Relaxed surfaces of LuRhAl (Pnma)

Miller indices refer to the conventional cell with roughly a = 6.8 Å, b = 4.2 Å, c = 7.9 Å. A slab's termination, or an adsorbate's site, needn't be the most stable one. Unless it was free, the lattice is the bulk crystal's, which may come from another functional.

A (101) slab (8 Al, 8 Lu and 8 Rh atoms), relaxed in RPBE:
24
Lattice="4.2025 0 0 0 10.4767 0 0 0 24.1253" pbc="T T F"
Lu 3.152 10.073 7.699
Rh 1.051 7.965 7.756
Lu 1.051 5.18 8.038
Al 3.152 2.736 8.473
Rh 1.051 1.247 8.842
Al 3.152 7.315 8.999
Rh 3.152 4.834 9.936
Al 1.051 9.272 9.872
Al 1.051 3.269 10.498
Lu 3.152 0.932 10.959
Lu 1.051 6.469 11.307
Rh 3.152 8.536 11.312
Rh 1.051 1.941 12.813
Lu 3.152 4.008 12.818
Lu 1.051 9.544 13.166
Al 3.152 7.208 13.627
Rh 1.051 5.643 14.189
Al 3.152 1.205 14.253
Al 1.051 3.161 15.126
Rh 3.152 9.23 15.284
Al 1.051 7.741 15.652
Lu 3.152 5.297 16.087
Lu 1.051 0.404 16.426
Rh 3.152 2.511 16.369

A (101) slab with N added as an adsorbate (16 Al, 16 Lu, 1 N and 16 Rh atoms), relaxed in RPBE with the first 28 atoms held:
49
Lattice="8.4049 0 0 0 10.4767 0 0 0 24.1253" pbc="T T F"
Lu 3.152 10.073 6.449
Lu 7.354 10.073 6.449
Rh 1.051 7.965 6.506
Rh 5.253 7.965 6.506
Lu 1.051 5.18 6.788
Lu 5.253 5.18 6.788
Al 3.152 2.736 7.223
Al 7.354 2.736 7.223
Rh 1.051 1.247 7.592
Rh 5.253 1.247 7.592
Al 3.152 7.315 7.749
Al 7.354 7.315 7.749
Al 1.051 9.272 8.622
Al 5.253 9.272 8.622
Rh 3.152 4.834 8.686
Rh 7.354 4.834 8.686
Al 1.051 3.269 9.248
Al 5.253 3.269 9.248
Lu 3.152 0.932 9.709
Lu 7.354 0.932 9.709
Lu 1.051 6.469 10.057
Lu 5.253 6.469 10.057
Rh 3.152 8.536 10.062
Rh 7.354 8.536 10.062
Rh 1.051 1.941 11.563
Rh 5.253 1.941 11.563
Lu 3.152 4.008 11.568
Lu 7.354 4.008 11.568
Lu 1.051 9.542 11.889
Lu 5.253 9.503 11.939
Al 3.14 7.189 12.392
Al 7.366 7.189 12.392
Rh 5.253 5.688 12.807
Rh 1.051 5.647 12.926
Al 3.145 1.202 12.978
Al 7.361 1.203 12.978
Al 5.253 3.179 13.8
Al 1.051 3.226 13.91
Rh 3.152 9.249 14.007
Rh 7.354 9.249 14.007
Al 1.051 7.739 14.359
Al 5.253 7.797 14.534
Lu 3.348 5.387 14.996
Lu 7.158 5.387 14.997
Rh 3.178 2.503 15.078
Rh 7.328 2.504 15.078
Lu 1.051 0.407 15.155
Lu 5.253 0.468 15.167
N 5.253 6.23 15.529

A (210) slab with N added as an adsorbate (12 Al, 12 Lu, 1 N and 12 Rh atoms), relaxed in RPBE with the first 18 atoms held:
37
Lattice="7.9519 0 0 0 10.8246 0 0 0 22.0222" pbc="T T F"
Rh 1.019 0.379 6.611
Rh 2.957 5.792 6.611
Lu 2.552 2.866 6.689
Lu 1.424 8.278 6.689
Al 0.486 5.288 7.084
Al 3.49 10.7 7.084
Al 7.389 2.322 7.189
Al 4.539 7.735 7.189
Lu 5.401 4.766 7.718
Lu 6.527 10.178 7.718
Rh 4.914 1.851 7.781
Rh 7.014 7.263 7.781
Rh 0.987 3.58 8.935
Rh 2.989 8.992 8.935
Lu 1.421 0.668 9.271
Lu 2.555 6.08 9.271
Al 3.504 2.991 9.668
Al 0.472 8.403 9.668
Al 4.485 0.277 9.859
Al 7.437 5.651 9.889
Lu 5.401 7.99 10.25
Lu 6.576 2.636 10.301
Rh 4.883 5.059 10.533
Rh 7.016 10.495 10.637
Rh 3.079 1.398 11.723
Rh 0.842 6.832 11.717
Lu 2.535 9.37 11.759
Lu 1.687 4.054 12.024
Al 0.633 1.001 12.294
Al 7.458 8.75 12.485
Al 4.566 3.224 12.569
Al 3.257 6.606 12.582
Lu 5.464 0.383 12.866
N 3.85 4.89 12.883
Lu 6.232 5.742 12.874
Rh 4.999 8.42 12.903
Rh 7.047 2.864 12.961

A (210) slab (12 Al, 12 Lu and 12 Rh atoms), relaxed in RPBE with the first 18 atoms held:
36
Lattice="7.9519 0 0 0 10.8246 0 0 0 22.0222" pbc="T T F"
Rh 1.019 0.379 6.611
Rh 2.957 5.792 6.611
Lu 2.552 2.866 6.689
Lu 1.424 8.278 6.689
Al 0.486 5.288 7.084
Al 3.49 10.7 7.084
Al 7.389 2.322 7.189
Al 4.539 7.735 7.189
Lu 5.401 4.766 7.718
Lu 6.527 10.178 7.718
Rh 4.914 1.851 7.781
Rh 7.014 7.263 7.781
Rh 0.987 3.58 8.935
Rh 2.989 8.992 8.935
Lu 1.421 0.668 9.271
Lu 2.555 6.08 9.271
Al 3.504 2.991 9.668
Al 0.472 8.403 9.668
Al 4.448 0.272 9.857
Al 7.477 5.684 9.853
Lu 5.396 8.004 10.249
Lu 6.531 2.592 10.251
Rh 4.962 5.095 10.586
Rh 6.968 10.505 10.593
Rh 3.031 1.408 11.741
Rh 0.93 6.824 11.743
Lu 1.418 3.91 11.798
Lu 2.549 9.322 11.804
Al 0.559 0.944 12.332
Al 3.407 6.35 12.331
Al 4.454 3.382 12.433
Al 7.46 8.794 12.441
Lu 5.395 0.398 12.835
Lu 6.517 5.809 12.833
Rh 6.926 2.883 12.914
Rh 4.986 8.294 12.912
